Relaxed crystal structures

Hg5Te4S (R3m), relaxed in r2SCAN:
{"group": "R3m", "cell": {"a": 4.56, "c": 55.774}, "sites": [["Hg", "3a", 0, 0, 0], ["Hg", "3a", 0, 0, 0.1951], ["Hg", "3a", 0, 0, 0.3907], ["Hg", "3a", 0, 0, 0.5975], ["Hg", "3a", 0, 0, 0.7928], ["Te", "3a", 0, 0, 0.1445], ["Te", "3a", 0, 0, 0.5468], ["Te", "3a", 0, 0, 0.7422], ["Te", "3a", 0, 0, 0.949], ["S", "3a", 0, 0, 0.3447]]}

CuAlTeSe (I212121), relaxed in r2SCAN:
{"group": "I2_12_12_1", "cell": {"a": 5.826, "b": 5.829, "c": 11.486}, "sites": [["Cu", "4c", 0, 0.25, 0.3861], ["Al", "4c", 0, 0.25, 0.8843], ["Te", "4a", 0.2407, 0, 0.25], ["Se", "4b", 0.25, 0.4948, 0]]}

Mg2CdTeSe2 (Cmc21), relaxed in r2SCAN:
{"group": "Cmc2_1", "cell": {"a": 13.112, "b": 7.528, "c": 7.084}, "sites": [["Mg", "8b", 0.1778, 0.1562, 0], ["Cd", "4a", 0, 0.316, 0.4749], ["Te", "4a", 0, 0.321, 0.874], ["Se", "8b", 0.1735, 0.1607, 0.3642]]}

Mg5TeSe4 (I-4m2), relaxed in r2SCAN:
{"group": "I-4m2", "cell": {"a": 4.283, "c": 30.071}, "sites": [["Mg", "2a", 0, 0, 0], ["Mg", "4e", 0, 0, 0.1925], ["Mg", "4e", 0, 0, 0.404], ["Te", "2c", 0, 0.5, 0.25], ["Se", "4f", 0, 0.5, 0.048], ["Se", "4f", 0, 0.5, 0.6441]]}

Mg5TeSe4 (I-4), relaxed in r2SCAN:
{"group": "I-4", "cell": {"a": 9.546, "c": 6.043}, "sites": [["Te", "2a", 0, 0, 0], ["Se", "8g", 0.1958, 0.4009, -0.0002], ["Mg", "2c", 0, 0.5, 0.25], ["Mg", "8g", 0.21, 0.8938, 0.2675]]}

Sr2OTe (P4/nmm), relaxed in r2SCAN:
{"group": "P4/nmm", "origin": 2, "cell": {"a": 4.689, "c": 11.37}, "sites": [["O", "2a", 0.75, 0.25, 0], ["Sr", "2c", 0.25, 0.25, 0.0589], ["Te", "2c", 0.25, 0.25, 0.3586], ["Sr", "2c", 0.25, 0.25, 0.6507]]}
